Relaxed point defects in MgCdSn2As4 (I-4)

Each is one defect in a periodic cell, named by the atoms that it adds and removes. Nearby atoms may have rearranged, and its site needn't be the most stable one. Unless it was free, the lattice is the bulk crystal's, which may come from another functional.

Cr in place of one Sn atom (As24Cd6CrMg6Sn11, charge +2, atomic moments summing to 2 μB), loosely relaxed in r2SCAN+rVV10:
48
Lattice="3.0468 -9.1404 -5.9543 3.0468 9.1404 -5.9543 9.1404 -3.0468 5.9543" pbc="T T T"
Cd 6.1 -2.992 -8.928
Cd 6.102 3.049 -8.912
As 10.637 -1.514 -7.45
As 4.556 -1.484 -7.389
As 7.685 1.533 -7.389
As 4.541 4.544 -7.367
Mg 9.114 -3.111 -6.065
Sn 6.101 -6.123 -6.016
Mg 3.06 -3.057 -5.955
Mg 15.211 -3.039 -5.946
Sn 6.137 0.021 -5.926
Sn 6.094 6.098 -5.948
Mg 3.113 2.997 -5.807
Mg 9.094 3.1 -5.818
As 7.639 -7.635 -4.525
As 4.595 -4.603 -4.505
As 10.662 -4.566 -4.498
As 7.648 -1.601 -4.503
As 13.694 -1.517 -4.473
As 4.582 7.654 -4.489
As 10.668 1.518 -4.448
As 4.798 1.596 -4.264
As 7.413 4.492 -4.322
Sn 6.111 -9.113 -3.014
Cd 9.11 -6.072 -2.983
Sn 6.099 -3.078 -3.008
Sn 12.181 -3.036 -2.997
Cd 9.147 -0.058 -2.951
Cd 3.016 0.007 -2.975
Sn 12.211 3.022 -2.971
Cr 6.117 3.065 -2.959
As 4.641 4.382 -1.658
As 7.545 1.682 -1.64
As 10.672 -7.62 -1.47
As 4.595 -1.556 -1.497
As 1.451 1.531 -1.498
As 10.697 4.56 -1.486
As 7.556 -4.591 -1.43
As 10.728 -1.533 -1.4
Mg 6.117 0.055 -0.129
Sn 9.118 -9.133 -0.019
Sn 9.13 -3.063 -0.015
Sn 9.131 3.043 -0.049
As 7.578 -1.493 1.393
As 10.656 -4.593 1.464
As 10.636 1.523 1.488
Sn 9.09 0 2.935
Cd 6.125 -3.052 2.951

Cr in place of one Sn atom (As24Cd6CrMg6Sn11, atomic moments summing to 2 μB), loosely relaxed in r2SCAN+rVV10:
48
Lattice="3.0468 -9.1404 -5.9543 3.0468 9.1404 -5.9543 9.1404 -3.0468 5.9543" pbc="T T T"
Cd 6.094 -3.052 -8.92
Cd 6.098 3.037 -8.919
As 7.69 -4.715 -7.554
As 4.557 -1.5 -7.394
As 10.638 -1.525 -7.436
As 7.652 1.52 -7.398
As 4.539 4.547 -7.393
Sn 6.104 -6.102 -5.983
Mg 9.106 -3.106 -6.026
Mg 3.05 -3.056 -5.942
Mg 15.214 -3.055 -5.946
Sn 6.107 0.019 -5.909
Sn 12.164 -0.008 -5.947
Mg 9.084 3.079 -5.855
Sn 6.082 6.061 -5.92
Mg 3.092 2.999 -5.847
As 7.611 -7.652 -4.509
As 4.59 -4.573 -4.498
As 10.656 -4.556 -4.492
As 7.62 -1.587 -4.492
As 13.685 -1.547 -4.478
As 10.663 1.538 -4.464
As 4.573 7.637 -4.48
As 4.747 1.621 -4.313
As 7.431 4.448 -4.336
Sn 6.095 -9.133 -2.974
Cd 9.117 -6.098 -2.978
Sn 6.09 -3.07 -2.97
Sn 12.172 -3.053 -2.972
Cd 3.046 0.028 -2.978
Cd 9.117 -0.017 -2.96
Sn 12.195 3.029 -2.953
Cd 9.121 6.048 -3.001
Cr 6.092 3.048 -2.936
As 7.505 1.645 -1.589
As 10.662 -7.627 -1.455
As 4.569 -1.57 -1.469
As 1.477 1.526 -1.469
As 10.675 4.544 -1.467
As 7.567 -4.587 -1.436
As 10.694 -1.526 -1.423
Mg 6.1 0.021 -0.073
Sn 9.123 -3.056 0.01
Sn 9.106 3.023 -0.025
As 7.584 -1.506 1.447
As 10.653 -4.593 1.477
As 10.626 1.49 1.478
Sn 9.102 -0.009 2.985

Cr in place of one Sn atom (As24Cd6CrMg6Sn11, charge -2, atomic moments summing to 3.2 μB), loosely relaxed in r2SCAN+rVV10:
48
Lattice="3.0468 -9.1404 -5.9543 3.0468 9.1404 -5.9543 9.1404 -3.0468 5.9543" pbc="T T T"
Cd 6.225 -3.132 -8.873
Sn 9.146 -0.004 -8.927
Cd 6.073 3.043 -8.873
As 4.581 -1.552 -7.471
As 7.77 -4.716 -7.426
As 10.659 -1.538 -7.436
As 7.655 1.502 -7.396
As 4.533 4.596 -7.37
Sn 6.107 -6.04 -5.959
Mg 9.106 -3.068 -5.974
Sn 12.168 -0.001 -5.952
Sn 6.027 0.026 -5.944
Mg 3.084 2.965 -5.896
Mg 9.109 3.12 -5.909
Mg 3.058 9.121 -5.945
As 7.593 -7.66 -4.514
As 4.538 -4.552 -4.462
As 10.697 -4.554 -4.522
As 7.592 -1.536 -4.514
As 13.703 -1.544 -4.485
As 10.65 1.54 -4.479
As 4.606 7.613 -4.492
As 4.685 1.6 -4.416
As 7.521 4.479 -4.415
Cd 3.05 0.066 -3.073
Cd 9.138 -6.094 -3.03
Sn 12.184 -3.066 -2.985
Sn 6.07 -3.018 -2.989
Cr 6.083 3.05 -2.974
Sn 12.179 3.037 -2.961
Cd 9.034 0.05 -2.935
As 10.676 -7.632 -1.48
As 7.59 -4.56 -1.502
As 4.568 -1.489 -1.501
As 10.672 -1.516 -1.497
As 1.512 1.528 -1.454
As 7.485 1.663 -1.517
As 10.678 4.56 -1.463
Mg 12.19 -6.088 -0.014
Sn 3.134 -3.07 0.022
Sn 9.134 -3.043 -0.02
Mg 6.137 0.031 -0.049
Sn 9.138 2.978 -0.022
As 10.637 -4.598 1.456
As 7.631 -1.498 1.459
As 10.699 1.492 1.487
Cd 6.078 -3.1 2.897
Sn 9.165 -0.007 2.978

Cr in place of one Sn atom (As24Cd6CrMg6Sn11, charge -4, atomic moments summing to 3.2 μB), loosely relaxed in r2SCAN+rVV10:
48
Lattice="3.0468 -9.1404 -5.9543 3.0468 9.1404 -5.9543 9.1404 -3.0468 5.9543" pbc="T T T"
Sn 9.142 0.012 -8.917
Cd 6.053 3.049 -8.855
Cd 6.202 -3.128 -8.848
As 7.759 -4.712 -7.484
As 4.544 -1.556 -7.477
As 10.643 -1.538 -7.412
As 7.632 1.498 -7.383
As 4.551 4.624 -7.343
Sn 6.122 -5.999 -5.971
Mg 9.074 -3.1 -5.99
Mg 3.072 -9.141 -5.941
Sn 5.991 0.02 -5.927
Sn 12.145 0.019 -5.931
Mg 3.083 2.961 -5.947
As 7.591 -7.682 -4.542
As 4.486 -4.554 -4.482
As 10.696 -4.579 -4.548
As 7.577 -1.558 -4.523
As 13.693 -1.544 -4.487
As 10.63 1.565 -4.458
As 4.585 7.633 -4.465
As 4.697 1.677 -4.447
As 7.546 4.459 -4.423
Cd 9.129 -6.118 -3.052
Cd 3.101 0.116 -3.086
Sn 12.17 -3.08 -3.003
Sn 6.035 -3.031 -3.002
Cr 6.157 3.03 -2.985
Cd 9.109 6.021 -3.023
Cd 9.029 0.028 -2.935
Sn 12.193 3.059 -2.947
As 10.647 -7.628 -1.471
As 7.59 -4.565 -1.535
As 4.588 -1.457 -1.505
As 10.683 -1.524 -1.532
As 7.527 1.609 -1.505
As 1.535 1.534 -1.442
As 10.678 4.565 -1.43
Mg 12.152 -6.074 -0.014
Mg 6.068 -6.018 0.017
Sn 9.141 -3.049 -0.027
Mg 6.183 0.007 -0.033
Sn 9.162 2.927 -0.02
Sn 3.161 -3.035 0.054
As 10.659 -4.575 1.482
As 7.635 -1.52 1.497
As 10.737 1.463 1.492
Sn 9.169 -0.006 2.991

Cr in place of one Sn atom (As24Cd6CrMg6Sn11, charge -3, atomic moments summing to 3.8 μB), loosely relaxed in r2SCAN+rVV10:
48
Lattice="3.0468 -9.1404 -5.9543 3.0468 9.1404 -5.9543 9.1404 -3.0468 5.9543" pbc="T T T"
Cd 6.057 3.046 -8.851
Cd 6.217 -3.126 -8.839
As 4.559 -1.552 -7.47
As 7.748 -4.698 -7.444
As 10.646 -1.548 -7.438
As 7.645 1.489 -7.391
As 4.526 4.622 -7.366
Sn 6.107 -5.997 -5.962
Mg 9.08 -3.083 -5.977
Sn 12.159 -0.001 -5.959
Sn 5.999 0.025 -5.925
Mg 3.069 2.969 -5.93
Mg 9.101 3.113 -5.922
Mg 3.054 9.125 -5.943
As 10.704 -4.571 -4.551
As 7.588 -7.657 -4.53
As 7.594 -1.536 -4.512
As 13.693 -1.541 -4.482
As 10.646 1.542 -4.484
As 4.695 1.676 -4.452
As 4.587 7.622 -4.481
As 4.514 -4.542 -4.439
As 7.505 4.452 -4.437
Cd 3.095 0.12 -3.094
Cd 9.098 5.998 -3.055
Sn 6.095 -9.139 -2.978
Cd 9.143 -6.098 -3.042
Sn 12.175 -3.088 -2.994
Sn 6.066 -3.005 -2.987
Cr 6.119 3.04 -2.96
Sn 12.18 3.052 -2.969
Cd 9.054 0.029 -2.919
As 10.68 -7.638 -1.483
As 7.588 -4.563 -1.508
As 4.581 -1.453 -1.508
As 10.68 -1.543 -1.506
As 7.54 1.613 -1.521
As 10.674 4.552 -1.451
As 1.525 1.526 -1.437
Mg 12.18 -6.081 -0.007
Sn 3.145 -3.042 0.03
Sn 9.131 -3.045 -0.021
Mg 6.172 0.033 -0.043
Sn 9.156 2.924 -0.02
As 10.648 -4.572 1.464
As 7.626 -1.521 1.483
As 10.73 1.474 1.512
Sn 9.179 -0.022 2.983

Cr in place of one Sn atom (As24Cd6CrMg6Sn11, charge -1, atomic moments summing to 2.6 μB), loosely relaxed in r2SCAN+rVV10:
48
Lattice="3.0468 -9.1404 -5.9543 3.0468 9.1404 -5.9543 9.1404 -3.0468 5.9543" pbc="T T T"
Mg 6.107 0 -11.885
Cd 6.038 -3.008 -8.85
Sn 9.114 0.037 -8.86
Cd 6.141 2.967 -8.817
As 7.635 -4.586 -7.416
As 10.649 -1.526 -7.418
As 4.556 4.578 -7.4
As 4.548 -1.462 -7.281
As 7.64 1.439 -7.232
Cr 6.066 0.001 -6.036
Sn 6.091 -6.102 -5.948
Mg 9.095 -2.993 -5.921
Sn 12.192 -0.028 -5.93
Mg 3.071 3.002 -5.925
As 7.466 -1.4 -4.624
As 4.716 1.44 -4.624
As 7.595 -7.67 -4.487
As 10.663 -4.539 -4.499
As 10.676 1.559 -4.508
As 7.604 4.555 -4.485
As 4.562 -4.605 -4.446
As 13.708 -1.563 -4.438
As 4.576 7.643 -4.433
Sn 6.107 -2.992 -3.05
Cd 3.089 0.04 -3.056
Cd 9.111 -0.033 -3.053
Cd 9.133 -6.101 -3
Sn 6.055 3.02 -3.024
Sn 12.201 -3.104 -2.928
As 10.663 -7.66 -1.48
As 7.604 -4.515 -1.52
As 4.578 -1.53 -1.497
As 10.683 -1.519 -1.495
As 1.517 1.514 -1.493
As 7.599 1.532 -1.501
As 10.701 4.555 -1.465
Mg 12.196 -6.155 -0.023
Mg 6.111 -6.04 -0.037
Sn 3.043 -3.023 0.019
Sn 9.159 -3.047 -0.021
Mg 6.096 -0.008 -0.023
Sn 9.129 3.042 -0.014
As 10.67 -4.61 1.443
As 7.637 -1.512 1.45
As 10.668 1.513 1.474
Sn 9.156 -6.103 2.976
Cd 6.101 -3.052 2.972
Sn 9.145 -0.007 2.968

Cr in place of one Sn atom (As24Cd6CrMg6Sn11, charge +1, atomic moments summing to 1.4 μB), loosely relaxed in r2SCAN+rVV10:
48
Lattice="3.0468 -9.1404 -5.9543 3.0468 9.1404 -5.9543 9.1404 -3.0468 5.9543" pbc="T T T"
Cd 6.099 -3.002 -8.939
As 10.652 -1.515 -7.451
As 4.56 -1.485 -7.4
As 7.671 1.537 -7.406
As 4.554 4.545 -7.382
Mg 9.123 -3.103 -6.061
Sn 6.101 -6.117 -5.994
Mg 3.057 -3.059 -5.966
Sn 12.166 0.007 -5.956
Mg 15.217 -3.038 -5.945
Sn 6.137 0.022 -5.925
Sn 6.092 6.094 -5.944
Mg 3.108 3.006 -5.824
Mg 9.095 3.087 -5.836
As 7.636 -7.645 -4.528
As 4.595 -4.575 -4.518
As 10.661 -4.56 -4.503
As 7.639 -1.6 -4.507
As 13.696 -1.528 -4.483
As 4.592 7.657 -4.486
As 10.67 1.534 -4.45
As 4.795 1.607 -4.276
As 7.415 4.474 -4.328
Sn 6.117 -9.114 -2.988
Cd 3.061 -6.086 -2.972
Cd 9.107 -6.08 -2.985
Sn 6.096 -3.074 -2.993
Sn 12.181 -3.037 -2.993
Cd 9.142 -0.05 -2.962
Cd 3.008 0.015 -2.989
Sn 12.209 3.028 -2.953
Cr 6.115 3.063 -2.953
As 7.544 1.682 -1.632
As 4.646 4.383 -1.649
As 10.656 -7.616 -1.473
As 4.585 -1.552 -1.504
As 1.468 1.53 -1.494
As 10.696 4.557 -1.478
As 7.558 -4.586 -1.437
As 10.72 -1.532 -1.412
Mg 6.114 0.047 -0.123
Sn 9.128 -3.061 -0.006
Sn 9.131 3.038 -0.029
As 7.589 -1.489 1.401
As 10.656 -4.605 1.455
As 10.636 1.497 1.492
Cd 6.124 -3.06 2.95
Sn 9.087 -0.001 2.971
